Relaxed structures: amorphous Fe39B33Co28

A learned potential made each cell by melting and quenching, and DFT then relaxed it at 0 K.

A cell of the glass, with its volume free (B32Co28Fe38), relaxed in r2SCAN:
98
Lattice="9.7226 0 0 0 9.7226 0 0 0 9.7226" pbc="T T T"
Co 6.992 0.073 0.235
Fe 8.451 1.987 0.265
Fe 4.581 1.01 0.366
B 7.106 3.668 0.431
Co 5.118 4.094 0.442
Co 8.786 4.679 0.679
B 8.407 6.781 0.681
Fe 0.556 7.718 0.777
B 6.942 7.687 0.816
Co 3.063 7.14 0.898
Fe 0.741 0.934 0.981
B 3.645 5.188 1.084
Fe 1.375 5.298 1.08
Fe 2.867 3.115 1.241
B 2.837 0.927 1.383
B 3.885 9.015 1.388
Co 5.281 6.403 1.558
Fe 6.202 2.2 1.826
B 8.11 3.171 1.94
Co 0.524 3.258 1.889
Fe 8.526 8.786 1.899
Fe 5.932 9.077 2.08
Fe 6.966 4.893 2.221
Fe 1.976 9.006 2.326
Co 9.166 6.382 2.553
B 1.435 6.958 2.596
B 4.433 7.8 2.702
Co 8.643 1.495 2.885
Fe 4.801 4.035 2.919
B 8.969 4.45 2.889
Fe 2.968 5.584 2.884
Co 1.771 1.702 3.001
Fe 4.135 0.633 3.138
B 0.323 0.137 3.163
Fe 6.78 7.073 3.209
B 6.581 0.938 3.416
B 2.117 3.678 3.519
B 5.346 2.232 3.788
Fe 7.229 3.187 4.03
Co 2.964 7.733 4.016
Co 0.467 8.094 4.034
B 6.371 5.147 4.295
B 8.503 7.33 4.307
Co 7.841 9.332 4.26
Fe 0.156 3.237 4.41
Fe 1.076 5.66 4.388
Co 4.74 6.135 4.404
Co 5.311 8.596 4.421
B 0.103 1.159 4.59
B 3.38 4.359 4.557
Fe 8.31 5.313 4.631
Co 1.888 0.164 4.75
Fe 3.37 2.112 4.923
Co 5.931 1.121 5.333
B 3.914 0.011 5.356
Fe 5.219 3.747 5.417
B 1.889 3.79 5.353
Co 6.919 7.291 5.619
Co 8.293 1.827 5.709
B 4.081 7.534 5.784
B 8.45 3.769 5.917
Fe 1.857 7.771 5.95
Fe 3.057 5.625 6.147
B 7.087 9.226 6.067
Co 9.331 6.939 6.245
Fe 9.474 9.49 6.343
Co 1.021 1.987 6.502
B 6.565 2.607 6.735
Co 0.537 4.56 6.703
Co 5.185 8.873 6.839
Co 2.604 0.119 6.988
Co 3.024 3.381 6.996
Co 7.637 5.428 6.979
Fe 5.353 6.389 7.209
Fe 4.605 1.615 7.26
B 1.525 6.24 7.433
Co 7.333 0.768 7.54
Co 5.455 4.153 7.734
B 9.206 1.518 7.88
Fe 8.143 3.412 7.992
Fe 3.329 7.435 7.971
Fe 7.443 7.946 7.985
Fe 0.83 8.148 8.003
B 0.976 0.639 8.178
B 4.01 9.561 8.377
B 5.702 0.179 8.51
Fe 9.48 5.94 8.615
Fe 2.877 4.905 8.805
Co 2.544 1.783 8.88
B 4.132 2.973 8.865
Fe 6.191 2.26 8.973
Fe 0.77 3.318 8.965
Fe 9.086 9.498 9.134
B 1.708 6.709 9.167
Fe 6.82 5.786 9.332
B 4.605 6.002 9.341
Fe 5.157 8.091 9.454
Fe 2.375 9.166 9.509

A cell of the glass, with its volume free (B34Co28Fe40), relaxed in r2SCAN:
102
Lattice="9.8479 0 0 0 9.8479 0 0 0 9.8479" pbc="T T T"
Co 8.549 4.111 0.07
B 1.414 5.687 0.055
Co 7.965 0.23 0.23
B 1.699 7.426 0.254
B 8.104 7.857 0.564
Co 6.071 8.358 0.577
B 4.545 9.703 0.606
Fe 9.495 6.384 0.91
Co 7.019 6 1.002
Co 2.359 9.207 1.098
Fe 1.992 1.814 1.156
Co 4.499 2.431 1.166
Co 9.449 1.978 1.337
Fe 3.048 5.89 1.341
B 5.082 6.675 1.27
Fe 0.761 4.191 1.402
Fe 9.844 8.963 1.386
Fe 7.096 3.063 1.756
B 3.066 3.753 1.78
B 3.737 0.64 2.019
B 8.524 4.653 1.971
Fe 6.042 0.514 2.083
Fe 4.929 4.765 2.342
Co 4.21 8.313 2.273
Co 7.595 8.36 2.412
Fe 1.553 7.237 2.525
Co 8.283 0.719 2.898
B 1.01 2.574 2.857
B 9.317 7.645 2.98
Co 0.901 0.573 3.211
Co 5.874 6.89 3.207
Fe 3.052 2.24 3.282
Co 5.406 2.671 3.44
Co 9.569 5.689 3.359
Fe 2.077 4.469 3.453
Fe 7.068 4.759 3.498
B 7.373 2.321 3.615
Co 9.152 3.258 3.589
Co 4.511 0.364 3.872
Co 3.552 6.408 4.002
Co 2.569 8.808 3.986
B 8.83 9.058 4.209
B 4.619 8.252 4.255
B 6.255 1.245 4.549
B 1.472 6.085 4.541
Fe 7.877 6.998 4.566
Fe 6.655 9.094 4.612
B 5.403 5.527 4.653
Fe 0.526 7.817 4.658
B 2.646 0.823 4.851
Co 3.987 4.069 4.895
B 0.384 4.537 4.863
B 8.492 4.869 4.919
Fe 1.335 2.539 5.127
Fe 8.479 1.222 5.246
Fe 6.884 3.096 5.44
Fe 0.817 0.069 5.533
Fe 4.271 1.942 5.565
Fe 5.421 7.323 5.891
Co 2.514 7.14 6.066
Fe 3.823 9.268 6.107
Fe 1.924 4.78 6.172
Fe 6.892 5.289 6.181
Fe 9.619 6.2 6.27
Fe 9.156 3.661 6.478
Co 8.678 8.745 6.481
Co 6.139 0.818 6.55
Co 4.331 5.448 6.698
B 7.496 7.099 6.71
B 0.845 8.071 6.651
B 6.638 8.713 6.748
B 0.056 1.664 6.755
Fe 2.228 1.067 7.071
B 1.147 2.98 7.308
Fe 5.531 3.345 7.304
Fe 3.151 3.222 7.414
B 4.001 7.461 7.491
B 0.498 9.565 7.505
B 4.45 1.417 7.589
Fe 7.808 1.934 7.749
B 7.445 3.945 7.651
B 7.246 9.793 8.016
Fe 2.317 8.635 8.167
Fe 5.097 9.082 8.205
Fe 8.233 5.723 8.281
Co 0.601 4.731 8.38
Fe 2.745 6.007 8.395
B 8.939 9.389 8.493
B 4.309 4.526 8.607
Fe 0.189 7.403 8.551
Fe 7.453 7.9 8.564
Co 9.739 2.444 8.787
Fe 5.509 6.255 8.77
B 1.851 2.28 8.897
B 4.424 2.783 9.026
Co 3.38 0.929 9.206
Fe 5.932 1.289 9.274
Co 0.808 0.36 9.351
Fe 6.23 3.872 9.53
Co 2.711 3.893 9.722
Fe 3.853 7.721 9.739
B 7.818 2.245 9.845

A cell of the glass, with its volume free (B32Co28Fe38), relaxed in r2SCAN:
98
Lattice="9.7196 0 0 0 9.7196 0 0 0 9.7196" pbc="T T T"
Fe 5.315 2.986 0.144
B 6.515 4.77 0.226
B 3.99 6.938 0.57
Fe 8.561 0.311 0.724
Co 2.033 1.081 0.777
B 3.475 2.464 0.757
Fe 1.927 3.917 0.758
Fe 9.38 5.561 0.798
B 7.342 6.374 0.776
Fe 0.536 8.04 0.893
B 6.434 9.526 0.923
B 9.68 3.446 1.033
Fe 4.753 5.147 1.41
Co 3.011 8.591 1.53
Fe 4.612 0.777 1.686
B 6.414 3.891 1.738
Co 2.335 6.199 1.655
Fe 5.78 7.649 1.723
Co 6.766 1.891 1.902
B 1.21 0.048 2.219
Co 8.271 3.849 2.324
Co 9.683 1.762 2.426
Fe 8.318 7.311 2.395
B 0.477 6.285 2.508
Co 2.725 2.43 2.643
B 9.252 9.326 2.605
B 3.03 4.531 2.656
Fe 7.177 9.522 2.846
Fe 0.938 4.158 2.85
Fe 4.869 3.317 3.063
Fe 6.536 5.513 3.261
B 2.981 7.579 3.252
Fe 1.05 7.995 3.398
Co 2.707 0.148 3.645
Co 4.173 6.011 3.571
B 6.572 7.665 3.651
Fe 4.732 8.583 3.711
B 0.596 0.338 3.88
Fe 8.952 5.429 3.928
B 9.218 3.146 3.967
Fe 5.508 1.094 4.058
Co 1.851 5.862 4.16
Fe 7.156 3.2 4.354
B 3.588 1.846 4.483
Fe 8.85 8.668 4.644
Fe 1.365 2.168 4.66
Fe 3.038 3.89 4.708
B 7.683 6.865 4.706
B 5.182 4.724 4.926
Co 8.792 1.436 4.968
Co 2.97 7.689 5.322
Fe 6.673 9.044 5.284
B 3.659 0.182 5.4
B 3.678 5.77 5.546
Fe 5.619 6.795 5.45
Fe 0.306 6.805 5.629
B 6.882 1.444 5.651
Fe 5.267 2.855 5.733
Co 0.129 4.055 5.706
Co 1.27 9.555 5.783
Fe 7.326 5.069 5.89
B 4.715 8.611 5.995
Fe 3.078 1.82 6.536
B 1.839 3.492 6.552
Co 5.329 0.784 6.822
Fe 7.945 7.333 6.777
B 9.626 8.461 6.821
Co 3.779 4.258 6.883
B 9.162 5.433 7.002
Fe 1.887 5.616 7.017
Fe 8.047 0.168 7.051
Fe 0.463 1.892 7.086
Fe 7.769 2.821 7.103
B 1.611 7.852 7.075
B 6.267 6.338 7.389
Fe 4.131 6.856 7.398
Co 3.212 9.164 7.357
Co 6.012 8.389 7.596
B 4.796 2.562 7.791
Fe 5.852 4.339 7.942
B 2.051 1.046 8.303
Co 0.124 6.883 8.302
Co 0.289 4.239 8.395
Co 2.562 3.023 8.496
Co 7.848 5.516 8.54
Fe 0.537 9.415 8.485
B 8.543 1.383 8.573
Co 6.551 0.888 8.991
Co 3.998 1.166 8.958
Co 2.436 7.435 9.017
Fe 3.479 5.187 9.122
B 1.448 5.689 9.342
Co 5.711 6.472 9.284
B 2.578 9.362 9.313
Co 0.384 2.096 9.443
Co 7.708 8.069 9.357
Fe 4.74 8.754 9.487
Fe 7.857 3.125 9.7

A cell of the glass, with its volume free (B34Co28Fe40), relaxed in r2SCAN:
102
Lattice="9.8461 0 0 0 9.8461 0 0 0 9.8461" pbc="T T T"
B 8.229 9.756 0.026
B 4.311 6.577 0.097
B 7.478 3.004 0.165
B 7.526 6.748 0.182
Fe 3.306 8.394 0.254
Co 1.934 2.042 0.437
Fe 0.409 4.005 0.541
Co 9.02 1.688 0.621
Co 4.273 4.65 0.608
Co 4.671 0.6 0.786
Fe 2.142 6.04 0.829
B 2.474 3.873 0.908
B 1.189 8.101 0.941
Fe 9.355 6.151 1.347
Fe 5.879 2.821 1.604
Fe 6.426 5.482 1.556
Fe 2.195 0.299 1.775
Co 7.074 0.461 1.756
B 5.573 8.93 1.804
Fe 9.464 9.329 1.776
Co 8.218 3.706 1.95
Fe 4.631 6.992 2.056
Fe 7.384 7.774 2.08
Co 3.533 2.662 2.198
B 3.931 8.979 2.277
Fe 0.676 2.325 2.633
B 1.115 6.162 2.687
Co 2.15 7.941 2.729
B 8.641 1.374 2.798
Fe 2.059 4.3 2.937
B 7.963 5.873 2.882
B 2.912 6.093 2.914
Fe 4.758 0.919 3.145
Co 4.548 4.767 3.295
B 5.196 2.901 3.554
Fe 9.393 7.311 3.592
Fe 9.549 4.82 3.658
B 3.129 9.538 3.67
Co 6.974 1.996 3.825
B 8.737 2.954 3.755
Fe 5.509 8.668 3.827
Fe 0.649 9.619 3.844
Fe 6.927 4.4 3.925
Fe 7.93 9.464 4.054
Co 2.315 1.488 4.28
B 3.541 3.193 4.352
Fe 6.861 6.799 4.414
Fe 4.022 6.983 4.408
B 6.141 0.525 4.748
Fe 1.6 6.294 4.725
Fe 9.329 1.486 5.005
Co 1.264 3.691 5.094
B 5.314 5.443 5.109
B 0.495 7.963 5.25
Co 2.411 8.731 5.279
Co 5.384 3.378 5.517
Fe 4.344 0.685 5.741
Co 3.404 4.966 5.712
Fe 8.196 3.468 5.798
Co 8.482 7.845 5.929
B 4.297 8.466 5.932
Fe 9.458 5.643 5.987
Co 6.292 8.817 6.039
B 1.124 1.873 6.135
B 8.234 0.016 6.213
B 2.346 0.627 6.21
B 2.905 6.966 6.288
Co 6.789 1.387 6.419
Fe 3.115 2.72 6.447
Fe 6.87 5.428 6.488
Fe 0.418 9.647 6.506
Co 4.881 6.772 6.701
B 1.64 5.263 6.813
Co 1.044 7.367 7.077
B 5.116 2.136 7.27
Fe 0.456 3.491 7.307
B 8.568 4.615 7.637
Co 8.973 1.401 7.715
Fe 4.596 4.316 7.722
Fe 2.79 8.879 7.728
B 6.333 7.682 7.776
Co 6.819 3.382 7.913
Co 8.183 6.702 7.95
Fe 2.012 1.455 7.996
Co 7.725 9.152 8.003
Fe 4.994 9.792 8.059
Fe 3.016 6.296 8.311
Co 0.47 5.682 8.61
B 4.675 7.629 8.559
Co 2.358 3.99 8.677
B 8.818 3.147 8.822
Co 5.922 5.934 8.881
B 0.481 2.323 9.029
Co 4.274 2.411 9.133
B 1.455 7.537 9.135
Fe 6.668 1.273 9.241
Fe 0.791 9.761 9.319
B 3.086 0.523 9.404
Fe 8.041 4.879 9.546
Fe 9.18 7.907 9.616
B 5.97 3.953 9.671
Fe 6.231 8.396 9.823
